Relaxed surfaces of Ba5Sn3O (I4/mcm)

Miller indices refer to the conventional cell with roughly a = 8.8 Å, c = 16.5 Å. A slab's termination, or an adsorbate's site, needn't be the most stable one. Unless it was free, the lattice is the bulk crystal's, which may come from another functional.

A (100) slab (30 Ba, 6 O and 18 Sn atoms, net moment 9.4 μB), relaxed in r2SCAN+rVV10 with the first 18 atoms held:
54
Lattice="8.9967 0 0 0 16.846 0 0 0 27.6419" pbc="T T F"
Ba 1.423 2.698 12.398
Ba 7.574 5.725 12.398
Ba 7.574 11.121 12.398
Ba 1.423 14.148 12.398
Sn 7.996 0 12.82
Sn 1.001 8.423 12.82
Ba 4.498 0 13.821
O 0 4.211 13.821
Sn 4.498 4.211 13.821
Ba 4.498 8.423 13.821
O 0 12.634 13.821
Sn 4.498 12.634 13.821
Sn 1.001 0 14.822
Sn 7.996 8.423 14.822
Ba 7.574 2.698 15.244
Ba 1.423 5.725 15.244
Ba 1.423 11.121 15.244
Ba 7.574 14.148 15.244
Ba 2.902 2.885 8.019
Ba 6.095 5.538 8.019
Ba 6.095 11.308 8.019
Ba 2.902 13.961 8.019
Sn 5.214 0 8.269
Sn 3.783 8.423 8.269
O 4.498 4.211 9.279
O 4.498 12.634 9.279
Ba 8.754 0 9.351
Sn 0 4.211 9.445
Ba 0.243 8.423 9.351
Sn 0 12.634 9.445
Sn 3.232 0 10.275
Sn 5.764 8.423 10.275
Ba 5.854 2.603 10.794
Ba 3.143 5.82 10.794
Ba 3.143 11.026 10.794
Ba 5.854 14.243 10.794
Ba 3.143 2.603 16.848
Ba 5.854 5.82 16.848
Ba 5.854 11.026 16.848
Ba 3.143 14.243 16.848
Sn 5.764 0 17.367
Sn 3.232 8.423 17.367
Sn 0 4.211 18.197
Sn 0 12.634 18.197
Ba 0.243 0 18.291
Ba 8.754 8.423 18.291
O 4.498 4.211 18.363
O 4.498 12.634 18.363
Sn 3.783 0 19.373
Sn 5.214 8.423 19.373
Ba 6.095 2.885 19.623
Ba 2.902 5.538 19.623
Ba 2.902 11.308 19.623
Ba 6.095 13.961 19.623

A (112) slab (30 Ba, 6 O and 18 Sn atoms, net moment 4.1 μB), relaxed in r2SCAN+rVV10:
54
Lattice="10.5554 0 0 0 12.7233 0 0 0 31.0293" pbc="T T F"
O 5.064 3.312 8.383
Ba 0.287 12.7 8.399
Ba 2.752 3.655 8.569
Ba 6.123 1.197 8.864
Ba 6.475 5.234 8.873
Sn 9.388 2.992 9.283
Sn 8.581 10.941 10.326
Sn 3.135 12.657 10.325
Sn 8.511 8.154 10.422
Ba 1.402 9.283 10.499
Sn 3.621 6.39 10.716
Ba 5.249 9.629 10.692
Sn 7.746 3.15 11.567
Ba 0.244 5.195 11.958
Ba 0.198 1.198 12.147
Ba 3.889 3.092 12.237
O 1.44 3.207 12.931
O 1.427 9.457 12.931
Ba 6.67 6.342 12.994
Ba 6.941 12.72 13.163
Ba 9.566 9.508 13.665
Ba 2.655 11.495 13.823
Ba 2.675 7.517 14.004
Sn 5.679 9.589 14.361
Ba 1.453 3.231 15.45
Sn 4.804 1.717 15.515
Sn 4.804 4.549 15.515
Sn 10.082 6.349 15.515
Sn 10.082 12.704 15.515
Ba 8.155 3.231 15.579
Sn 3.93 9.589 16.668
Ba 6.933 7.517 17.025
Ba 6.954 11.495 17.206
Ba 0.043 9.508 17.365
Ba 2.668 12.72 17.866
Ba 2.939 6.342 18.036
O 8.168 3.207 18.098
O 8.181 9.457 18.099
Ba 5.72 3.092 18.792
Ba 9.41 1.198 18.883
Ba 9.364 5.195 19.071
Sn 1.862 3.15 19.463
Sn 5.987 6.39 20.313
Ba 4.359 9.629 20.337
Ba 8.206 9.283 20.53
Sn 1.098 8.154 20.607
Sn 1.027 10.941 20.704
Sn 6.474 12.657 20.704
Sn 0.221 2.992 21.746
Ba 3.485 1.197 22.166
Ba 3.134 5.234 22.157
Ba 6.857 3.655 22.461
O 4.545 3.312 22.646
Ba 9.322 12.7 22.63

A (101) slab (20 Ba, 4 O and 12 Sn atoms, net moment 5.7 μB), relaxed in r2SCAN+rVV10 with the first 16 atoms held:
36
Lattice="8.9967 0 0 -4.4984 9.5489 0 0 0 31.1127" pbc="T T F"
O 0 1.596 12.41
Sn 4.498 1.596 12.41
Ba 3.076 9.14 12.952
Sn 1.001 5.782 13.511
Ba 1.423 2.261 14.378
Ba 4.498 5.311 14.394
Ba -1.423 8.361 14.41
Sn -1.001 4.839 15.277
Ba 5.921 1.482 15.836
O 0 9.026 16.378
Sn 4.498 9.026 16.378
Ba 1.423 7.021 16.92
Sn 3.497 3.663 17.479
Ba 3.076 0.141 18.346
Ba 0 3.192 18.362
Ba 5.921 6.242 18.378
Ba 5.905 5.655 7.875
O 4.898 3.737 8.705
Ba 6.089 1.72 8.868
Sn -0.065 4.084 8.854
Sn 3.559 7.957 9.535
Ba 3.224 4.383 10.4
Ba 1.356 1.045 10.481
Ba 0.112 7.352 10.547
Sn 5.591 7.034 11.264
Ba -1.504 3.63 11.948
Sn 5.532 2.73 19.421
Ba 3.119 8.99 19.715
Sn -0.057 6.925 20.417
O 4.487 6.952 20.422
Ba 2.963 4.97 20.817
Sn 1.244 1.6 21.476
Ba -1.278 3.998 21.999
Ba 4.669 0.541 22.1
Ba -3.171 7.688 22.237
Sn 8.093 0.756 23.102

A (001) slab (20 Ba, 4 O and 12 Sn atoms, net moment 0.8 μB), relaxed in r2SCAN+rVV10 with the first 14 atoms held:
36
Lattice="8.9967 0 0 0 8.9967 0 0 0 29.9478" pbc="T T F"
Ba 0 0 13.625
Sn 3.497 1.001 13.625
Sn 7.996 3.497 13.625
Ba 4.498 4.498 13.625
Sn 1.001 5.499 13.625
Sn 5.499 7.996 13.625
Ba 5.921 1.423 16.323
Ba 1.423 3.076 16.323
Ba 7.574 5.921 16.323
Ba 3.076 7.574 16.323
Sn 0 0 17.836
O 4.498 0 17.836
O 0 4.498 17.836
Sn 4.498 4.498 17.836
Ba 3.061 1.437 7.96
Ba 7.559 3.061 7.96
Ba 1.437 5.936 7.96
Ba 5.936 7.559 7.96
O 4.498 0 9.211
O 0 4.498 9.211
Sn 0 0 9.39
Sn 4.498 4.498 9.39
Ba 5.91 1.411 11.03
Ba 1.411 3.087 11.03
Ba 7.586 5.91 11.03
Ba 3.087 7.586 11.03
Ba 3.046 1.453 19.288
Ba 7.544 3.046 19.288
Ba 1.453 5.951 19.288
Ba 5.951 7.544 19.288
Sn 5.448 0.95 21.988
Sn 0.95 3.549 21.988
Sn 8.047 5.448 21.988
Sn 3.549 8.047 21.988
Ba 0 0 22.147
Ba 4.498 4.498 22.147
